Relaxed structures: Fm-3m CoSi2(111) on Pnma InSbS3(001)

6 cells of CoSi2(111) on 2 of InSbS3(001), with [10-1] along [010]; the film is strained by +2.0% and −4.5% in the plane and +1.5% along its normal. The learned potential PET-MAD placed the film on the substrate, for up to three pairs of terminations. DFT then relaxed up to 6 Å on each side of the interface, with the rest of the substrate held and the rest of the film rigid, and the same atoms of each slab alone.

The interface (24 Co, 12 In, 36 S, 12 Sb and 48 Si atoms), relaxed in r2SCAN+rVV10:
132
Lattice="3.827 0 0 0 18.6296 0 0 0 44.8" pbc="T T F"
S 2.871 7.647 6.85
S 2.871 16.962 6.85
Sb 0.962 9.114 7.781
Sb 0.962 18.428 7.781
S 0.959 4.524 7.975
S 0.959 13.838 7.975
In 2.874 5.961 8.862
In 2.874 15.276 8.862
S 2.869 1.451 9.417
S 2.869 10.766 9.417
S 0.961 7.773 9.839
S 0.961 17.088 9.839
In 0.961 3.293 10.197
In 0.961 12.608 10.197
S 2.876 4.712 11.135
S 2.876 14.027 11.135
Sb 2.871 0.223 11.602
Sb 2.871 9.538 11.602
S 0.957 1.771 12.341
S 0.957 11.085 12.341
S 0.957 6.428 13.499
S 0.957 15.743 13.499
Sb 2.87 4.899 14.281
Sb 2.87 14.214 14.281
S 2.87 0.031 14.695
S 2.87 9.346 14.695
In 0.957 7.915 15.651
In 0.957 17.23 15.651
S 0.957 3.176 16.029
S 0.957 12.491 16.029
S 2.87 6.138 16.477
S 2.87 15.453 16.477
In 2.87 1.4 16.855
In 2.87 10.715 16.855
S 0.957 9.284 17.811
S 0.957 18.599 17.811
Sb 0.957 4.416 18.225
Sb 0.957 13.73 18.225
S 2.87 2.887 19.007
S 2.87 12.202 19.007
S 2.87 7.544 20.165
S 2.87 16.859 20.165
Sb 0.946 9.043 21.016
Sb 0.967 18.358 21.016
S 0.985 4.533 21.518
S 0.925 13.846 21.518
In 2.899 6.041 22.282
In 2.838 15.355 22.282
S 2.823 1.361 22.793
S 2.913 10.675 22.794
S 0.991 7.655 23.12
S 0.918 16.969 23.119
In 0.935 2.885 23.457
In 0.975 12.199 23.457
S 3.009 4.433 24.723
S 2.723 13.746 24.725
Sb 2.813 8.466 25.563
Sb 2.92 17.782 25.563
S 0.664 1.532 25.895
S 1.238 10.847 25.896
Si 3.284 4.403 26.915
Si 2.444 13.717 26.917
Si 1.455 7.203 27.356
Si 0.447 16.518 27.358
Si 2.117 1.136 27.467
Si 3.612 10.45 27.467
Co 0.137 2.367 27.922
Co 1.765 11.681 27.922
Co 1.365 5.04 27.992
Co 0.536 14.354 27.994
Co 3.43 8.352 28.101
Co 2.299 17.667 28.101
Si 3.353 6.175 28.791
Si 2.375 15.491 28.792
Si 0.336 0.026 28.894
Si 2.068 3.148 28.907
Si 1.566 9.34 28.894
Si 3.661 12.462 28.907
Si 0.123 2.148 30.324
Si 1.617 5.229 30.291
Si 1.779 11.461 30.324
Si 0.282 14.543 30.293
Si 3.617 8.296 30.397
Si 2.111 17.612 30.397
Co 0.175 0.04 31.146
Co 3.558 6.155 31.125
Co 1.726 9.354 31.146
Co 2.168 15.471 31.126
Co 2.04 3.148 31.151
Co 3.689 12.461 31.152
Si 1.713 7.212 31.938
Si 0.186 16.528 31.938
Si 2.056 1.02 31.959
Si 0.091 4.07 31.993
Si 3.672 10.334 31.96
Si 1.811 13.385 31.992
Si 3.821 0.001 33.455
Si 1.907 3.106 33.455
Si 3.821 6.211 33.455
Si 1.907 9.316 33.455
Si 3.821 12.421 33.455
Si 1.907 15.526 33.455
Co 1.905 0.987 34.263
Co 3.819 4.092 34.263
Co 1.905 7.197 34.263
Co 3.819 10.302 34.263
Co 1.905 13.407 34.263
Co 3.819 16.512 34.263
Si 3.82 1.98 35.074
Si 1.907 5.085 35.074
Si 3.82 8.19 35.074
Si 1.907 11.295 35.074
Si 3.82 14.4 35.074
Si 1.907 17.505 35.074
Si 1.904 0.989 36.558
Si 3.817 4.093 36.558
Si 1.904 7.198 36.558
Si 3.817 10.303 36.558
Si 1.904 13.408 36.558
Si 3.817 16.513 36.558
Co 3.817 1.988 37.377
Co 1.903 5.093 37.377
Co 3.817 8.198 37.377
Co 1.903 11.303 37.377
Co 3.817 14.408 37.377
Co 1.903 17.513 37.377
Si 1.903 2.989 38.025
Si 3.817 6.094 38.025
Si 1.903 9.199 38.025
Si 3.817 12.304 38.025
Si 1.903 15.409 38.025
Si 3.817 18.514 38.025

The strained slab of Fm-3m CoSi2(111) alone (24 Co and 48 Si atoms), relaxed in r2SCAN+rVV10:
72
Lattice="3.827 0 0 0 18.6296 0 0 0 24" pbc="T T F"
Si 1.905 1.087 6.626
Si 3.819 4.192 6.626
Si 1.905 7.297 6.627
Si 3.819 10.402 6.626
Si 1.905 13.507 6.626
Si 3.819 16.612 6.626
Co 3.819 2.084 7.329
Co 1.905 5.189 7.329
Co 3.819 8.294 7.329
Co 1.905 11.399 7.329
Co 3.819 14.504 7.329
Co 1.905 17.609 7.329
Si 1.905 3.08 8.148
Si 3.819 6.185 8.148
Si 1.905 9.29 8.148
Si 3.819 12.395 8.148
Si 1.905 15.499 8.148
Si 3.819 18.605 8.148
Si 3.819 2.106 9.618
Si 1.906 5.211 9.618
Si 3.819 8.316 9.618
Si 1.905 11.421 9.618
Si 3.819 14.525 9.618
Si 1.905 17.63 9.618
Co 1.906 3.095 10.447
Co 3.819 6.199 10.447
Co 1.906 9.304 10.447
Co 3.819 12.409 10.447
Co 1.905 15.514 10.447
Co 3.819 18.619 10.447
Si 1.905 0.972 11.254
Si 3.819 4.077 11.254
Si 1.906 7.182 11.254
Si 3.819 10.287 11.254
Si 1.905 13.392 11.254
Si 3.819 16.497 11.254
Si 1.906 3.084 12.743
Si 3.819 6.189 12.743
Si 1.906 9.294 12.743
Si 3.819 12.399 12.743
Si 1.906 15.504 12.743
Si 3.819 18.608 12.743
Co 1.904 0.965 13.55
Co 3.818 4.07 13.55
Co 1.904 7.175 13.55
Co 3.818 10.279 13.55
Co 1.904 13.384 13.55
Co 3.818 16.489 13.55
Si 3.819 1.958 14.362
Si 1.906 5.062 14.362
Si 3.819 8.167 14.362
Si 1.906 11.272 14.362
Si 3.819 14.377 14.362
Si 1.906 17.482 14.362
Si 1.903 0.966 15.846
Si 3.816 4.071 15.846
Si 1.903 7.176 15.846
Si 3.816 10.281 15.846
Si 1.903 13.386 15.846
Si 3.816 16.491 15.846
Co 3.815 1.966 16.665
Co 1.902 5.071 16.665
Co 3.815 8.175 16.665
Co 1.902 11.28 16.665
Co 3.815 14.385 16.665
Co 1.902 17.49 16.665
Si 1.902 2.967 17.313
Si 3.815 6.072 17.313
Si 1.902 9.177 17.313
Si 3.815 12.282 17.313
Si 1.902 15.387 17.313
Si 3.815 18.492 17.313
